Relaxed point defects in Pr2Tb3Si4 (Pnma)

Each is one defect in a periodic cell, named by the atoms that it adds and removes. Nearby atoms may have rearranged, and its site needn't be the most stable one. Unless it was free, the lattice is the bulk crystal's, which may come from another functional.

One Pr vacancy (Pr15Si32Tb24, net moment 10.2 μB), relaxed in r2SCAN:
71
Lattice="-7.5741 0 7.8529 0 0 15.7057 -15.1483 14.911 15.7057" pbc="T T T"
Si -1.074 0.53 4.233
Si -3.905 3.712 4.73
Tb -2.395 1.839 6.441
Si -4.806 0.573 7.595
Tb -5.066 3.589 8.078
Pr -7.379 6.092 9.242
Pr -3.605 1.464 10.381
Si -5.674 3.791 10.971
Tb -8.568 3.584 11.513
Si -1.067 0.606 12.04
Si -8.628 6.847 12.003
Si -3.935 3.742 12.691
Tb -6.178 1.815 13.19
Tb -6.202 5.636 13.213
Pr -11.563 8.911 13.196
Tb -9.984 5.589 14.28
Tb -2.352 1.821 14.373
Si -7.749 3.718 14.84
Si -13.158 11.197 14.775
Si -4.866 0.595 15.469
Si -12.404 6.829 15.487
Tb -4.888 3.723 15.797
Si -10.288 8.032 15.932
Si -9.599 3.72 16.637
Si -14.979 11.216 16.591
Pr -7.37 1.456 17.135
Pr -7.37 5.99 17.112
Tb -12.759 9.285 17.1
Pr -3.535 1.455 18.164
Pr -11.133 5.989 18.218
Tb -16.537 9.297 18.226
Tb -16.545 13.124 18.203
Si -5.741 3.72 18.688
Si -14.086 8.059 19.409
Tb -8.66 3.728 19.551
Tb -14.047 11.199 19.7
Si -8.611 6.86 19.851
Si -16.955 11.183 20.558
Tb -6.145 1.832 21.013
Tb -6.135 5.633 21.023
Pr -11.576 8.944 21.048
Pr -19.126 13.456 21.053
Tb -9.972 5.666 22.128
Pr -15.36 8.924 22.138
Pr -15.356 13.418 22.175
Si -7.773 3.814 22.595
Si -13.166 11.17 22.63
Si -12.424 6.876 23.331
Tb -17.832 11.176 23.477
Si -10.298 8.074 23.785
Si -17.856 14.32 23.793
Si -9.542 3.822 24.418
Si -14.987 11.169 24.438
Tb -12.752 9.294 24.969
Tb -20.333 13.114 24.972
Pr -11.125 5.994 26.056
Tb -16.549 9.288 26.083
Tb -16.535 13.082 26.081
Si -18.778 11.19 26.59
Si -14.082 8.063 27.251
Si -21.683 14.258 27.339
Tb -14.032 11.181 27.58
Si -16.945 11.195 28.424
Pr -19.163 13.448 28.878
Pr -15.359 8.948 29.986
Pr -15.371 13.449 29.999
Tb -17.821 11.188 31.326
Si -17.951 14.249 31.596
Tb -20.346 13.072 32.822
Si -18.761 11.196 34.461
Si -21.669 14.303 35.123

One Tb vacancy (Pr16Si32Tb23, net moment 11.2 μB), relaxed in r2SCAN:
71
Lattice="-7.5741 0 7.8529 0 0 15.7057 -15.1483 14.911 15.7057" pbc="T T T"
Si -1.081 0.625 4.162
Si -3.947 3.728 4.634
Tb -2.527 1.896 6.488
Si -4.889 0.443 7.576
Pr -7.246 1.59 9.256
Pr -7.246 5.865 9.256
Pr -3.583 1.605 10.231
Si -5.789 3.728 10.98
Tb -8.684 3.728 11.704
Si -1.056 0.624 12.005
Si -8.655 6.831 12.015
Si -3.963 3.728 12.647
Tb -6.189 1.815 13.202
Tb -6.189 5.64 13.202
Pr -11.552 8.919 13.175
Tb -2.401 1.807 14.301
Tb -10.101 5.56 14.34
Si -7.769 3.728 14.82
Si -13.153 11.183 14.776
Si -12.463 7.013 15.429
Si -4.854 0.591 15.468
Tb -4.905 3.728 15.786
Si -10.295 8.048 15.934
Si -14.974 11.183 16.589
Si -9.442 3.728 16.66
Pr -7.364 1.441 17.112
Pr -7.364 6.014 17.112
Tb -12.743 9.299 17.147
Pr -11.157 5.851 18.084
Pr -3.588 1.445 18.2
Tb -16.535 9.273 18.218
Tb -16.535 13.094 18.218
Si -5.781 3.728 18.7
Si -14.103 8.036 19.398
Tb -8.678 3.728 19.573
Tb -14.034 11.183 19.721
Si -8.63 6.832 19.858
Si -16.937 11.183 20.561
Pr -11.574 8.93 21.046
Pr -19.126 13.448 21.028
Tb -6.153 1.889 21.126
Tb -6.153 5.566 21.126
Pr -15.36 8.926 22.136
Pr -15.36 13.441 22.136
Tb -9.976 5.649 22.154
Si -13.156 11.183 22.624
Si -7.845 3.728 22.682
Si -12.428 6.865 23.32
Tb -17.807 11.183 23.474
Si -10.313 8.078 23.775
Si -17.87 14.318 23.787
Si -14.979 11.183 24.433
Si -9.55 3.728 24.476
Tb -12.761 9.287 24.969
Tb -20.317 13.067 24.999
Pr -11.162 6.011 26.053
Tb -16.532 9.276 26.088
Tb -16.532 13.09 26.088
Si -18.746 11.183 26.63
Si -14.076 8.022 27.271
Si -21.678 14.331 27.251
Tb -14.027 11.183 27.587
Si -16.934 11.183 28.422
Pr -19.148 13.437 28.899
Pr -15.322 8.89 30.017
Pr -15.322 13.476 30.017
Tb -17.813 11.183 31.326
Si -17.887 14.289 31.628
Tb -20.335 13.079 32.821
Si -18.764 11.183 34.455
Si -21.65 14.344 35.124

One Si vacancy (Pr16Si31Tb24, net moment 10.4 μB), relaxed in r2SCAN:
71
Lattice="-7.5741 0 7.8529 0 0 15.7057 -15.1483 14.911 15.7057" pbc="T T T"
Si -1.094 0.58 4.161
Si -3.991 3.701 4.814
Tb -2.399 1.838 6.46
Si -4.844 0.604 7.618
Tb -4.935 3.715 7.925
Pr -7.407 1.445 9.22
Pr -7.388 5.977 9.25
Pr -3.626 1.528 10.361
Si -5.826 3.724 10.827
Tb -8.722 3.713 11.674
Si -8.648 6.851 12.008
Si -3.982 3.73 12.651
Tb -6.2 1.828 13.181
Tb -6.204 5.614 13.187
Pr -11.56 8.927 13.201
Tb -2.451 1.807 14.248
Tb -9.987 5.617 14.293
Si -7.759 3.721 14.84
Si -13.133 11.194 14.784
Si -4.885 0.593 15.48
Si -12.437 6.866 15.467
Tb -4.927 3.716 15.788
Si -10.29 8.051 15.944
Si -14.952 11.19 16.574
Si -9.59 3.735 16.655
Pr -7.38 5.999 17.116
Tb -12.732 9.294 17.119
Pr -7.374 1.475 17.173
Pr -3.612 1.453 18.209
Pr -11.188 5.99 18.202
Tb -16.517 9.273 18.214
Tb -16.527 13.068 18.209
Si -5.816 3.719 18.699
Si -14.075 8.036 19.395
Tb -8.729 3.863 19.539
Tb -14.022 11.171 19.713
Si -8.653 6.896 19.871
Si -16.918 11.165 20.569
Tb -6.221 1.775 20.999
Tb -6.195 5.628 21.042
Pr -11.562 8.939 21.051
Pr -19.069 13.428 21.054
Pr -15.353 8.919 22.148
Tb -9.987 5.626 22.153
Pr -15.351 13.442 22.159
Si -7.779 3.698 22.637
Si -13.16 11.16 22.623
Si -12.434 6.86 23.322
Tb -17.789 11.208 23.503
Si -10.297 8.049 23.792
Si -17.837 14.347 23.857
Si -9.593 3.702 24.461
Si -14.981 11.216 24.486
Tb -12.756 9.286 24.971
Tb -20.308 13.099 24.981
Pr -11.166 5.968 26.058
Tb -16.539 9.313 26.09
Tb -16.491 13.18 26.199
Si -18.741 11.212 26.611
Si -14.085 8.063 27.254
Si -21.686 14.315 27.252
Tb -14.004 11.228 27.579
Si -16.928 11.223 28.433
Pr -19.234 13.39 28.948
Pr -15.344 8.941 29.996
Pr -15.31 13.462 29.988
Tb -17.803 11.175 31.328
Si -17.862 14.319 31.618
Tb -20.281 13.054 32.812
Si -18.724 11.149 34.457
Si -21.474 14.268 35.093
